Relaxed structures: Pnma NiSi(001) on I4/mcm CuAl2(110)

5 cells of NiSi(001) on 4 of CuAl2(110), with [100] along [1-1-1]; the film is strained by +0.4% and −4.9% in the plane and +2.7% along its normal. The learned potential PET-MAD placed the film on the substrate, for up to three pairs of terminations. DFT then relaxed up to 6 Å on each side of the interface, with the rest of the substrate held and the rest of the film rigid, and the same atoms of each slab alone.

The interface (48 Al, 24 Cu, 50 Ni and 50 Si atoms), relaxed in r2SCAN+rVV10:
172
Lattice="-2.3956 4.2355 0 -14.3737 -8.4711 0 0 0 38.4" pbc="T T F"
Al -14.377 -6.35 6.506
Al -11.981 -2.114 6.506
Al -7.19 -2.114 6.506
Al -4.795 2.121 6.506
Cu -15.572 -4.234 6.945
Cu -13.175 -4.235 6.941
Cu -10.781 -4.234 6.945
Cu -8.384 -4.235 6.941
Cu -8.385 0.002 6.945
Cu -5.988 0 6.941
Cu -3.594 0.002 6.945
Cu -1.197 0 6.941
Al -11.978 -6.352 7.654
Al -9.583 -2.116 7.654
Al -4.792 -2.116 7.654
Al -2.396 2.119 7.654
Al -14.375 -7.717 9.047
Al -14.375 -4.982 9.046
Al -9.584 -4.982 9.046
Al -11.979 -3.481 9.047
Al -7.188 -3.481 9.047
Al -7.188 -0.746 9.046
Al -2.397 -0.746 9.046
Al -4.792 0.754 9.047
Al -11.978 -6.353 10.381
Al -9.582 -2.117 10.381
Al -4.791 -2.117 10.381
Al -2.395 2.118 10.381
Cu -15.572 -4.236 11.133
Cu -13.176 -4.236 11.133
Cu -10.78 -4.236 11.133
Cu -8.385 -4.236 11.133
Cu -8.385 0 11.133
Cu -5.989 0 11.133
Cu -3.593 0 11.133
Cu -1.198 0 11.133
Al -14.374 -6.353 11.902
Al -11.978 -2.118 11.902
Al -7.187 -2.118 11.902
Al -4.791 2.118 11.902
Al -9.607 -3.459 13.183
Al -9.567 -0.795 13.162
Al -4.764 -0.78 13.246
Al -7.143 0.752 13.231
Al -2.376 0.757 13.244
Al -2.372 3.457 13.241
Al -11.998 -4.997 13.264
Al -14.375 -3.474 13.269
Al -12.05 -2.137 14.547
Al -7.134 -2.143 14.542
Al -4.77 2.085 14.611
Al -14.34 -6.306 14.656
Cu -8.393 -4.247 15.149
Cu -8.357 -0.074 15.24
Cu -1.15 -0.008 15.32
Cu -10.8 -4.177 15.361
Cu -5.952 -0.07 15.419
Cu -3.567 -0.024 15.363
Cu -15.541 -4.185 15.458
Cu -13.161 -4.209 15.455
Al -4.775 -2.211 16.125
Al -9.548 -2.117 16.168
Al -2.431 2.146 16.197
Al -11.958 -6.304 16.327
Al -9.373 -5.195 17.103
Al -7.174 -3.514 17.129
Al -14.462 -7.462 17.417
Al -2.36 -0.401 17.428
Al -7.336 -0.939 17.49
Al -14.208 -4.853 17.595
Al -4.879 0.322 17.586
Al -11.531 -3.784 17.851
Si -5.008 -2.82 18.625
Si -13.111 -2.081 18.746
Si -9.885 -1.111 18.901
Si -4.049 2.206 19.077
Ni -12.848 -6.277 19.334
Si -15.839 -4.298 19.41
Ni -7.155 -2.977 19.448
Ni -3.83 -1.092 19.433
Ni -9.624 -4.439 19.477
Ni -1.347 0.278 19.589
Ni -13.627 -3.952 19.914
Ni -7.886 -0.565 19.87
Ni -5.568 0.741 19.953
Ni -11.212 -2.545 20.093
Ni -2.407 2.514 20.491
Si -5.926 -1.379 20.642
Si -14.618 -6.343 20.709
Si -11.637 -4.694 20.702
Si -8.933 -2.681 20.735
Si -3.244 0.458 20.871
Si -12.276 -7.04 21.597
Si -6.572 -3.741 21.603
Si -3.652 -1.998 21.64
Si -9.386 -5.278 21.687
Si -0.857 -0.217 21.846
Ni -12.507 -3.252 22.307
Ni -6.772 0.102 22.278
Ni -15.374 -4.934 22.369
Ni -9.702 -1.559 22.452
Ni -3.922 1.835 22.461
Ni -11.33 -5.387 22.934
Ni -5.599 -2.031 22.902
Ni -14.133 -7.021 22.967
Ni -8.414 -3.633 22.983
Ni -2.777 -0.311 23.042
Si -13.489 -4.865 23.628
Si -10.647 -3.236 23.636
Si -7.751 -1.49 23.624
Si -4.941 0.155 23.633
Si -1.984 1.874 23.626
Si -15.827 -4.218 24.568
Si -12.952 -2.524 24.568
Si -10.078 -0.83 24.568
Si -7.203 0.864 24.568
Si -4.328 2.559 24.568
Ni -12.735 -6.295 25.21
Ni -9.86 -4.601 25.21
Ni -6.986 -2.907 25.21
Ni -4.111 -1.213 25.21
Ni -1.236 0.482 25.21
Ni -13.933 -4.178 25.852
Ni -11.058 -2.484 25.852
Ni -8.184 -0.79 25.852
Ni -5.309 0.904 25.852
Ni -2.434 2.599 25.852
Si -14.629 -6.337 26.495
Si -11.754 -4.642 26.495
Si -8.88 -2.948 26.495
Si -6.005 -1.254 26.495
Si -3.13 0.44 26.495
Si -12.328 -7.019 27.418
Si -9.453 -5.325 27.418
Si -6.578 -3.631 27.418
Si -3.703 -1.936 27.418
Si -0.829 -0.242 27.418
Ni -15.421 -4.942 28.063
Ni -12.546 -3.247 28.063
Ni -9.672 -1.553 28.063
Ni -6.797 0.141 28.063
Ni -3.922 1.835 28.063
Ni -14.215 -7.072 28.686
Ni -11.34 -5.378 28.686
Ni -8.466 -3.683 28.686
Ni -5.591 -1.989 28.686
Ni -2.716 -0.295 28.686
Si -13.52 -4.913 29.296
Si -10.645 -3.219 29.296
Si -7.771 -1.525 29.296
Si -4.896 0.169 29.296
Si -2.021 1.863 29.296
Si -15.822 -4.223 30.317
Si -12.947 -2.529 30.317
Si -10.072 -0.835 30.317
Si -7.198 0.859 30.317
Si -4.323 2.554 30.317
Ni -12.716 -6.328 30.827
Ni -9.841 -4.633 30.827
Ni -6.966 -2.939 30.827
Ni -4.092 -1.245 30.827
Ni -1.217 0.449 30.827
Ni -13.898 -4.236 31.474
Ni -11.023 -2.541 31.474
Ni -8.148 -0.847 31.474
Ni -5.274 0.847 31.474
Ni -2.399 2.541 31.474
Si -14.618 -6.349 31.958
Si -11.743 -4.655 31.958
Si -8.868 -2.96 31.958
Si -5.993 -1.266 31.958
Si -3.119 0.428 31.958

The strained slab of Pnma NiSi(001) alone (50 Ni and 50 Si atoms), relaxed in r2SCAN+rVV10:
100
Lattice="-2.3956 4.2355 0 -14.3737 -8.4711 0 0 0 26.88" pbc="T T F"
Si -15.904 -3.788 6.87
Si -10.339 -0.514 6.865
Si -12.785 -2.765 7.085
Si -7.185 0.733 7.346
Si -4.188 2.514 7.4
Ni -12.429 -6.19 7.612
Ni -10.059 -4.797 7.589
Ni -6.907 -2.906 7.575
Ni -1.238 0.444 7.573
Ni -4.065 -1.264 7.704
Ni -14.099 -4.275 8.142
Ni -10.846 -2.354 8.128
Ni -8.476 -0.979 8.061
Ni -2.08 2.807 8.051
Ni -5.278 0.886 8.381
Si -14.464 -6.406 8.736
Si -8.858 -3.106 8.736
Si -6.1 -1.2 8.725
Si -3.093 0.552 8.73
Si -11.841 -4.428 8.782
Si -9.429 -5.35 9.742
Si -6.556 -3.683 9.7
Si -0.751 -0.249 9.7
Si -12.266 -7.03 9.756
Si -3.706 -1.889 9.849
Ni -15.365 -4.957 10.385
Ni -9.642 -1.586 10.383
Ni -6.794 0.145 10.407
Ni -3.879 1.868 10.395
Ni -12.524 -3.214 10.455
Ni -14.185 -7.065 11.015
Ni -11.322 -5.341 11.038
Ni -8.436 -3.68 11.012
Ni -5.631 -1.997 11.031
Ni -2.647 -0.234 11.027
Si -4.866 0.181 11.639
Si -13.506 -4.899 11.674
Si -10.608 -3.192 11.679
Si -7.776 -1.5 11.673
Si -1.99 1.908 11.672
Si -15.809 -4.204 12.604
Si -12.934 -2.509 12.604
Si -10.06 -0.815 12.604
Si -7.185 0.879 12.604
Si -4.31 2.573 12.604
Ni -12.717 -6.281 13.246
Ni -9.842 -4.587 13.246
Ni -6.968 -2.892 13.246
Ni -4.093 -1.198 13.246
Ni -1.218 0.496 13.246
Ni -13.915 -4.164 13.888
Ni -11.04 -2.469 13.888
Ni -8.166 -0.775 13.888
Ni -5.291 0.919 13.888
Ni -2.416 2.613 13.888
Si -14.611 -6.322 14.53
Si -11.736 -4.628 14.53
Si -8.862 -2.933 14.53
Si -5.987 -1.239 14.53
Si -3.112 0.455 14.53
Si -12.31 -7.005 15.454
Si -9.435 -5.31 15.454
Si -6.56 -3.616 15.454
Si -3.685 -1.922 15.454
Si -0.811 -0.228 15.454
Ni -15.403 -4.927 16.099
Ni -12.528 -3.233 16.099
Ni -9.654 -1.539 16.099
Ni -6.779 0.156 16.099
Ni -3.904 1.85 16.099
Ni -14.197 -7.057 16.721
Ni -11.322 -5.363 16.721
Ni -8.448 -3.669 16.721
Ni -5.573 -1.975 16.721
Ni -2.698 -0.28 16.721
Si -13.502 -4.899 17.331
Si -10.627 -3.205 17.331
Si -7.753 -1.51 17.331
Si -4.878 0.184 17.331
Si -2.003 1.878 17.331
Si -15.804 -4.209 18.352
Si -12.929 -2.514 18.352
Si -10.054 -0.82 18.352
Si -7.18 0.874 18.352
Si -4.305 2.568 18.352
Ni -12.698 -6.313 18.862
Ni -9.823 -4.619 18.862
Ni -6.948 -2.925 18.862
Ni -4.074 -1.23 18.862
Ni -1.199 0.464 18.862
Ni -13.88 -4.221 19.51
Ni -11.005 -2.527 19.51
Ni -8.13 -0.832 19.51
Ni -5.256 0.862 19.51
Ni -2.381 2.556 19.51
Si -14.6 -6.334 19.994
Si -11.725 -4.64 19.994
Si -8.85 -2.946 19.994
Si -5.976 -1.251 19.994
Si -3.101 0.443 19.994

The interface (48 Al, 24 Cu, 50 Ni and 50 Si atoms), relaxed in r2SCAN+rVV10:
172
Lattice="-2.3956 4.2355 0 -14.3737 -8.4711 0 0 0 40.32" pbc="T T F"
Al -14.382 -7.723 7.4
Al -14.379 -4.974 7.398
Al -9.588 -4.974 7.398
Al -11.986 -3.487 7.4
Al -7.195 -3.487 7.4
Al -7.192 -0.738 7.398
Al -2.401 -0.738 7.398
Al -4.8 0.748 7.4
Al -11.982 -6.35 8.649
Al -9.587 -2.114 8.649
Al -4.796 -2.114 8.649
Al -2.4 2.121 8.649
Cu -15.575 -4.23 9.534
Cu -13.18 -4.231 9.536
Cu -10.784 -4.23 9.534
Cu -8.389 -4.231 9.536
Cu -8.388 0.005 9.534
Cu -5.993 0.005 9.536
Cu -3.597 0.005 9.534
Cu -1.202 0.005 9.536
Al -14.379 -6.348 10.237
Al -11.984 -2.112 10.237
Al -7.192 -2.112 10.237
Al -4.797 2.123 10.237
Al -11.98 -5.002 11.63
Al -14.377 -3.455 11.632
Al -9.586 -3.455 11.632
Al -9.585 -0.767 11.63
Al -4.793 -0.767 11.63
Al -7.19 0.781 11.632
Al -2.399 0.781 11.632
Al -2.398 3.469 11.63
Al -14.374 -6.353 12.957
Al -11.978 -2.118 12.957
Al -7.187 -2.118 12.957
Al -4.791 2.118 12.957
Cu -15.568 -4.245 13.735
Cu -13.18 -4.235 13.717
Cu -10.783 -4.229 13.735
Cu -8.396 -0.013 13.717
Cu -6 0.011 13.687
Cu -3.586 0.005 13.725
Cu -8.387 -4.226 13.751
Cu -1.19 -0.025 13.753
Al -4.804 -2.113 14.364
Al -11.979 -6.356 14.471
Al -9.571 -2.108 14.482
Al -2.379 2.098 14.498
Al -4.782 0.817 15.739
Al -14.388 -5.025 15.838
Al -12.04 -3.433 15.808
Al -7.185 -0.792 15.791
Al -14.373 -7.728 15.874
Al -9.587 -4.923 15.853
Al -7.174 -3.504 15.882
Al -2.407 -0.648 15.895
Al -4.799 -2.127 16.979
Al -12.072 -6.341 17.134
Al -9.399 -2.089 17.212
Al -2.296 1.975 17.172
Cu -5.88 -0.066 17.726
Cu -10.779 -4.077 17.843
Cu -15.584 -4.295 17.935
Cu -13.186 -4.246 18.009
Cu -8.264 0.065 17.955
Cu -8.297 -4.219 18.105
Cu -1.184 -0.155 18.142
Al -4.838 2.034 18.172
Al -12.069 -1.949 18.337
Cu -3.59 -0.089 18.59
Al -14.375 -6.529 18.756
Al -6.878 -2.082 18.788
Si -2.736 2.014 19.82
Si -8.992 -1.086 19.866
Si -14.433 -4.313 20.021
Si -5.777 0.386 20.026
Si -11.245 -3.489 20.059
Ni -16.627 -4.253 20.445
Ni -11.089 -1.103 20.532
Ni -7.945 0.837 20.507
Ni -4.931 2.667 20.498
Ni -13.325 -2.479 20.602
Ni -15.179 -6.228 21.112
Ni -6.945 -1.384 21.128
Ni -3.843 0.486 21.175
Ni -12.591 -4.768 21.313
Ni -9.477 -2.893 21.261
Si -4.604 -1.642 21.57
Si -13.076 -6.883 21.708
Si -7.448 -3.57 21.732
Si -1.667 0.082 21.768
Si -10.365 -5.011 21.898
Si -16.166 -4.94 22.677
Si -7.522 0.147 22.677
Si -4.652 1.871 22.685
Si -13.242 -3.271 22.816
Si -10.403 -1.583 22.781
Ni -5.351 -0.355 23.325
Ni -13.989 -5.464 23.375
Ni -8.174 -2.033 23.369
Ni -2.459 1.392 23.371
Ni -11.091 -3.699 23.469
Ni -15.179 -3.326 23.988
Ni -1.271 -0.744 24.012
Ni -9.387 0.089 24.002
Ni -6.528 1.777 23.96
Ni -9.9 -5.816 24.078
Si -12.105 -5.386 24.649
Si -6.301 -1.975 24.636
Si -3.462 -0.291 24.613
Si -14.958 -7.068 24.657
Si -9.161 -3.652 24.656
Si -14.377 -4.689 25.58
Si -11.503 -2.995 25.58
Si -8.628 -1.3 25.58
Si -5.753 0.394 25.58
Si -2.879 2.088 25.58
Ni -16.556 -4.225 26.222
Ni -13.681 -2.531 26.222
Ni -10.806 -0.836 26.222
Ni -7.932 0.858 26.222
Ni -5.057 2.552 26.222
Ni -15.358 -6.343 26.864
Ni -12.484 -4.649 26.864
Ni -9.609 -2.955 26.864
Ni -6.734 -1.261 26.864
Ni -3.859 0.434 26.864
Si -13.18 -6.807 27.506
Si -10.305 -5.113 27.506
Si -7.43 -3.419 27.506
Si -4.555 -1.725 27.506
Si -1.681 -0.03 27.506
Si -16.148 -4.949 28.43
Si -13.274 -3.254 28.43
Si -10.399 -1.56 28.43
Si -7.524 0.134 28.43
Si -4.65 1.828 28.43
Ni -13.972 -5.412 29.075
Ni -11.097 -3.718 29.075
Ni -8.222 -2.024 29.075
Ni -5.347 -0.33 29.075
Ni -2.473 1.365 29.075
Ni -15.161 -3.307 29.697
Ni -12.287 -1.613 29.697
Ni -9.412 0.081 29.697
Ni -6.537 1.776 29.697
Ni -3.662 3.47 29.697
Si -14.945 -7.078 30.307
Si -12.071 -5.384 30.307
Si -9.196 -3.69 30.307
Si -6.321 -1.996 30.307
Si -3.446 -0.301 30.307
Si -14.372 -4.694 31.328
Si -11.498 -3 31.328
Si -8.623 -1.306 31.328
Si -5.748 0.389 31.328
Si -2.873 2.083 31.328
Ni -16.537 -4.257 31.838
Ni -13.662 -2.563 31.838
Ni -10.787 -0.869 31.838
Ni -7.912 0.826 31.838
Ni -5.038 2.52 31.838
Ni -15.323 -6.401 32.486
Ni -12.449 -4.706 32.486
Ni -9.574 -3.012 32.486
Ni -6.699 -1.318 32.486
Ni -3.824 0.376 32.486
Si -13.168 -6.819 32.97
Si -10.293 -5.125 32.97
Si -7.419 -3.431 32.97
Si -4.544 -1.737 32.97
Si -1.669 -0.043 32.97
